Relaxed structures: Fm-3m RbI(100) on Fm-3m NaBr(100)

5 cells of RbI(100) on 8 of NaBr(100), with [031] along [001]; the film is strained by +1.8% and +1.8% in the plane and −0.1% along its normal. The learned potential PET-MAD placed the film on the substrate, for up to three pairs of terminations. DFT then relaxed up to 6 Å on each side of the interface, with the rest of the substrate held and the rest of the film rigid, and the same atoms of each slab alone.

The interface (56 Br, 25 I, 56 Na and 25 Rb atoms), relaxed in r2SCAN+rVV10:
162
Lattice="8.3299 8.3299 0 -8.3299 8.3299 0 0 0 50.4" pbc="T T F"
Br -2.081 6.242 7.262
Br 2.084 6.242 7.262
Br -6.246 10.407 7.262
Br -2.081 10.407 7.262
Br 2.084 10.407 7.262
Br 6.249 10.407 7.262
Br -2.081 14.572 7.262
Br 2.084 14.572 7.262
Na -4.162 4.162 7.391
Na 0.003 4.162 7.391
Na -8.327 8.327 7.391
Na -4.162 8.327 7.391
Na 0.003 8.327 7.391
Na 4.168 8.327 7.391
Na -4.162 12.492 7.391
Na 0.003 12.492 7.391
Na -2.074 2.085 10.252
Br 0 4.162 10.29
Na -6.239 6.25 10.252
Na -2.074 6.25 10.252
Na 2.091 6.25 10.252
Br -4.165 8.327 10.29
Br 0 8.327 10.29
Br 4.165 8.327 10.29
Na -6.239 10.415 10.252
Na -2.074 10.415 10.252
Na 2.091 10.415 10.252
Br -4.165 12.492 10.29
Br 0 12.492 10.29
Br 4.165 12.492 10.29
Na -2.074 14.58 10.252
Br 0 16.657 10.29
Na 0 0 13.223
Br -2.083 2.083 13.223
Br 2.083 2.083 13.223
Na -4.165 4.165 13.223
Na 0 4.165 13.223
Na 4.165 4.165 13.223
Br -6.247 6.247 13.223
Br -2.083 6.247 13.223
Br 2.083 6.247 13.223
Br 6.247 6.247 13.223
Na -4.165 8.33 13.223
Na 0 8.33 13.223
Na 4.165 8.33 13.223
Br -2.083 10.412 13.223
Br 2.082 10.412 13.223
Na 0 12.495 13.223
Br 0 0 16.168
Na -2.083 2.083 16.168
Na 2.083 2.083 16.168
Br -4.165 4.165 16.168
Br 0 4.165 16.168
Br 4.165 4.165 16.168
Na -6.247 6.247 16.168
Na -2.083 6.247 16.168
Na 2.083 6.247 16.168
Na 6.247 6.247 16.168
Br -4.165 8.33 16.168
Br 0 8.33 16.168
Br 4.165 8.33 16.168
Na -2.083 10.412 16.168
Na 2.082 10.412 16.168
Br 0 12.495 16.168
Na 0 0 19.113
Br -2.083 2.083 19.113
Br 2.083 2.083 19.113
Na -4.165 4.165 19.113
Na 0 4.165 19.113
Na 4.165 4.165 19.113
Br -6.247 6.247 19.113
Br -2.083 6.247 19.113
Br 2.083 6.247 19.113
Br 6.247 6.247 19.113
Na -4.165 8.33 19.113
Na 0 8.33 19.113
Na 4.165 8.33 19.113
Br -2.083 10.412 19.113
Br 2.082 10.412 19.113
Na 0 12.495 19.113
Br -4.142 12.458 21.95
Br -0.007 0.03 22.013
Na 6.234 6.271 21.987
Br 4.112 8.335 21.994
Br 0.032 12.539 21.997
Br -0.024 4.115 22.128
Na -2.069 6.223 22.148
Na 2.067 6.177 22.071
Na -6.211 6.305 22.109
Br -4.106 8.336 22.131
Br 0.03 8.293 22.095
Na -6.227 10.393 22.098
Na -2.015 10.397 22.072
Na 2.07 10.439 22.106
Na 6.192 10.424 22.106
Br -4.183 4.193 22.157
Na -4.042 12.416 24.745
Br 6.177 6.3 24.822
Na 4.011 8.262 24.84
Na 0.016 12.684 24.843
Na 8.243 8.395 24.872
Br 2.144 6.04 25.011
Br -1.88 10.503 25.014
Br -6.291 6.413 25.122
Na 0.135 8.235 25.066
Br 6.087 10.331 25.108
Br -6.152 10.376 25.057
Br 2.024 10.447 25.097
Na -0.008 3.98 25.195
Br -2.012 6.218 25.191
Na -3.986 8.434 25.204
Na 4.07 12.555 25.266
Rb 0.026 11.022 28.436
I 0.041 2.857 28.468
Rb 3.328 4.469 28.458
Rb -6.637 7.686 28.505
I 1.676 7.817 28.522
I -3.415 9.325 28.474
Rb 5.123 9.413 28.517
I 3.466 12.692 28.469
Rb -1.633 6.119 28.637
I -1.569 14.345 28.63
Rb 0.069 2.733 32.147
I 3.382 4.401 32.104
I -6.6 7.723 32.134
Rb -3.283 9.402 32.143
I 5.074 9.397 32.137
I 0.056 11.045 32.106
Rb 3.385 12.713 32.141
I -1.61 6.066 32.197
Rb 1.734 7.737 32.165
Rb -1.603 14.376 32.2
I 0.068 2.717 35.792
Rb 3.4 4.383 35.792
Rb -1.598 6.049 35.792
Rb -6.596 7.715 35.792
I 1.734 7.715 35.792
I -3.264 9.381 35.792
Rb 5.066 9.381 35.792
Rb 0.068 11.046 35.792
I 3.4 12.713 35.792
I -1.598 14.379 35.792
I 3.395 4.385 39.447
I -1.603 6.051 39.447
I -6.601 7.717 39.447
I 5.061 9.383 39.447
I 0.063 11.049 39.447
Rb 0.079 2.726 39.453
Rb 1.745 7.724 39.453
Rb -3.253 9.39 39.453
Rb 3.411 12.722 39.453
Rb -1.587 14.388 39.453
I 0.069 2.721 43.116
Rb 3.403 4.387 43.085
Rb -1.595 6.053 43.085
Rb -6.593 7.719 43.085
I 1.735 7.719 43.116
I -3.263 9.385 43.116
Rb 5.069 9.385 43.085
Rb 0.071 11.051 43.085
I 3.401 12.717 43.116
I -1.597 14.383 43.116

The strained slab of Fm-3m RbI(100) alone (25 I and 25 Rb atoms), relaxed in r2SCAN+rVV10:
50
Lattice="8.3299 8.3299 0 -8.3299 8.3299 0 0 0 28" pbc="T T F"
I 0.071 2.75 6.673
Rb 3.391 4.412 6.722
Rb -1.599 6.081 6.744
Rb -6.591 7.734 6.724
I 1.736 7.75 6.673
I -3.272 9.415 6.667
Rb 5.08 9.411 6.728
Rb 0.069 11.06 6.721
I 3.397 12.738 6.669
I -1.598 14.408 6.675
Rb 0.077 2.718 10.348
Rb 1.745 7.718 10.35
Rb -3.256 9.387 10.344
Rb 3.405 12.717 10.342
Rb -1.591 14.38 10.35
I 3.403 4.393 10.354
I -1.592 6.058 10.364
I -6.589 7.724 10.354
I 5.073 9.391 10.356
I 0.074 11.053 10.352
I 0.076 2.707 14.008
Rb 3.408 4.372 14.008
Rb -1.59 6.038 14.008
Rb -6.588 7.705 14.008
I 1.742 7.704 14.008
I -3.256 9.37 14.008
Rb 5.074 9.37 14.008
Rb 0.076 11.036 14.008
I 3.408 12.702 14.008
I -1.59 14.368 14.008
Rb 0.088 2.716 17.67
I 3.403 4.375 17.663
I -1.595 6.041 17.663
I -6.593 7.707 17.663
Rb 1.754 7.714 17.67
Rb -3.244 9.38 17.67
I 5.069 9.373 17.663
I 0.071 11.039 17.663
Rb 3.42 12.712 17.67
Rb -1.578 14.378 17.67
I 0.078 2.711 21.333
Rb 3.411 4.377 21.301
Rb -1.587 6.043 21.301
Rb -6.585 7.709 21.301
I 1.744 7.709 21.333
I -3.254 9.375 21.333
Rb 5.077 9.375 21.301
Rb 0.079 11.041 21.301
I 3.41 12.707 21.333
I -1.588 14.373 21.333
